Relaxed structures from a DFT study of a vacancy of S in free-standing monolayer MoSSe (Janus 2H)

They can include metastable forms and reference structures, such as a clean host or a free molecule. Learned potentials proposed many of the starting structures, and made any amorphous part.

A slab (Mo36S35Se36), relaxed in rev-vdW-DF2:
107
Lattice="19.416 0 0 -9.708 16.8147 0 0 0 19" pbc="T T F"
Se 0.001 1.869 7.816
Se 3.229 1.886 7.868
Se 6.471 1.874 7.921
Se 9.708 1.873 7.933
Se 12.945 1.874 7.921
Se 16.187 1.887 7.867
Se -1.631 4.658 7.867
Se 1.629 4.656 7.869
Se 4.858 4.673 7.92
Se 8.091 4.673 7.938
Se 11.325 4.673 7.938
Se 14.557 4.674 7.92
Se -3.241 7.47 7.921
Se 0 7.473 7.906
Se 3.24 7.469 7.921
Se 6.474 7.473 7.938
Se 9.708 7.473 7.944
Se 12.941 7.474 7.938
Se -4.858 10.274 7.933
Se -1.62 10.274 7.923
Se 1.621 10.274 7.923
Se 4.858 10.273 7.933
Se 8.091 10.273 7.938
Se 11.325 10.274 7.938
Se -6.477 13.076 7.921
Se -3.238 13.077 7.923
Se 0 13.078 7.923
Se 3.239 13.077 7.923
Se 6.477 13.076 7.92
Se 9.708 13.073 7.92
Se -8.108 15.877 7.868
Se -4.854 15.88 7.906
Se -1.618 15.883 7.923
Se 1.618 15.883 7.923
Se 4.854 15.88 7.905
Se 8.11 15.877 7.867
Mo 0 0.056 9.533
Mo -1.57 2.776 9.534
Mo 1.57 2.774 9.535
Mo 3.204 0.019 9.58
Mo 6.462 0.004 9.623
Mo 9.708 0.001 9.633
Mo 12.955 0.005 9.622
Mo 16.213 0.019 9.578
Mo 4.834 2.802 9.615
Mo 8.084 2.801 9.639
Mo 11.333 2.801 9.639
Mo 14.583 2.802 9.614
Mo -3.226 5.588 9.615
Mo 0 5.567 9.58
Mo 3.226 5.587 9.615
Mo 6.466 5.601 9.641
Mo 9.708 5.604 9.649
Mo 12.949 5.602 9.641
Mo -4.85 8.403 9.639
Mo -1.617 8.396 9.623
Mo 1.617 8.396 9.623
Mo 4.849 8.402 9.639
Mo 8.089 8.408 9.649
Mo 11.327 8.408 9.649
Mo -6.474 11.216 9.639
Mo -3.237 11.209 9.633
Mo 0 11.207 9.629
Mo 3.237 11.209 9.633
Mo 6.474 11.216 9.639
Mo 9.708 11.216 9.641
Mo -8.1 14.029 9.614
Mo -4.863 14.019 9.623
Mo -1.621 14.014 9.629
Mo 1.621 14.014 9.628
Mo 4.864 14.019 9.622
Mo 8.1 14.03 9.614
S 3.145 1.868 11.109
S 16.273 1.867 11.108
S -1.572 4.592 11.108
S 1.571 4.591 11.109
S 0 7.432 11.137
S -4.889 15.901 11.137
S 4.891 15.901 11.136
S -8.136 15.961 11.108
S 8.135 15.961 11.107
S 6.447 1.867 11.16
S 9.708 1.866 11.17
S 12.971 1.867 11.159
S 4.834 4.659 11.16
S 8.083 4.666 11.177
S 11.333 4.666 11.177
S 14.581 4.66 11.16
S -3.222 7.452 11.16
S 3.221 7.451 11.16
S 6.464 7.47 11.177
S 9.708 7.473 11.184
S 12.951 7.47 11.177
S -4.852 10.277 11.171
S -1.616 10.265 11.16
S 1.616 10.266 11.16
S 4.852 10.277 11.17
S 8.089 10.284 11.177
S 11.327 10.284 11.177
S -6.484 13.101 11.16
S -3.244 13.085 11.16
S 0 13.078 11.16
S 3.244 13.085 11.159
S 6.484 13.102 11.159
S 9.708 13.101 11.16
S -1.627 15.884 11.16
S 1.629 15.884 11.159

A slab (Mo36S35Se36, charge -1, net moment 1 μB), relaxed in rev-vdW-DF2:
107
Lattice="19.416 0 0 -9.708 16.8147 0 0 0 19" pbc="T T F"
Se 0 1.883 7.812
Se 3.26 1.874 7.845
Se 16.156 1.874 7.844
Se 6.482 1.869 7.919
Se 9.708 1.869 7.934
Se 12.934 1.869 7.918
Se -1.626 4.67 7.867
Se 1.626 4.671 7.867
Se 4.861 4.676 7.919
Se 8.093 4.674 7.941
Se 11.323 4.674 7.941
Se 14.555 4.676 7.918
Se -3.24 7.473 7.927
Se 0 7.468 7.916
Se 3.24 7.473 7.927
Se 6.475 7.478 7.946
Se 12.941 7.478 7.946
Se -4.858 10.277 7.945
Se -1.619 10.272 7.934
Se 1.619 10.272 7.934
Se 4.858 10.277 7.944
Se -6.478 13.082 7.931
Se -3.236 13.072 7.931
Se 0 13.072 7.932
Se 3.236 13.072 7.931
Se 6.479 13.082 7.931
Se 9.708 13.085 7.934
Se -8.108 15.887 7.879
Se -4.847 15.874 7.907
Se -1.614 15.876 7.925
Se 1.614 15.876 7.925
Se 4.847 15.874 7.906
Se 8.108 15.887 7.878
Se 9.708 7.479 7.953
Se 8.092 10.282 7.951
Se 11.324 10.282 7.951
Mo 0 0.085 9.547
Mo 1.627 2.747 9.508
Mo 17.789 2.746 9.508
Mo 3.223 0.021 9.579
Mo 6.47 0 9.622
Mo 12.946 0 9.622
Mo 16.193 0.021 9.578
Mo 4.844 2.793 9.607
Mo 8.087 2.799 9.64
Mo 11.329 2.799 9.639
Mo 14.572 2.793 9.607
Mo 0 5.57 9.59
Mo 3.228 5.589 9.612
Mo 6.469 5.601 9.642
Mo 12.947 5.601 9.642
Mo 16.188 5.588 9.612
Mo -4.849 8.404 9.647
Mo -1.616 8.397 9.632
Mo 1.615 8.397 9.632
Mo 4.849 8.404 9.646
Mo -6.473 11.222 9.65
Mo -3.234 11.209 9.643
Mo 0 11.205 9.639
Mo 3.234 11.209 9.643
Mo 6.473 11.222 9.649
Mo -8.097 14.041 9.624
Mo -4.856 14.019 9.629
Mo -1.618 14.011 9.635
Mo 1.618 14.011 9.635
Mo 4.856 14.018 9.629
Mo 8.097 14.041 9.624
Mo 0 16.812 9.635
Mo 9.708 5.604 9.652
Mo 8.089 8.412 9.657
Mo 11.327 8.412 9.657
Mo 9.708 11.225 9.652
S 3.166 1.858 11.12
S 16.25 1.857 11.12
S -1.584 4.567 11.095
S 1.584 4.568 11.095
S 0 7.429 11.146
S -4.88 15.9 11.139
S 4.88 15.9 11.138
S -8.128 15.982 11.116
S 8.128 15.982 11.115
S 6.45 1.864 11.158
S 9.708 1.862 11.171
S 12.966 1.863 11.158
S 4.834 4.652 11.153
S 8.083 4.664 11.179
S 11.333 4.663 11.178
S 14.582 4.652 11.153
S -3.221 7.446 11.165
S 3.221 7.447 11.165
S 6.464 7.468 11.181
S 9.708 7.474 11.188
S 12.952 7.468 11.181
S -4.851 10.278 11.179
S -1.615 10.264 11.171
S 1.615 10.264 11.171
S 4.851 10.278 11.179
S 8.089 10.289 11.186
S 11.327 10.289 11.186
S -6.481 13.11 11.169
S -3.24 13.085 11.169
S 0 13.077 11.169
S 3.24 13.085 11.168
S 6.481 13.11 11.168
S 9.708 13.116 11.169
S -1.625 15.882 11.164
S 1.626 15.882 11.163
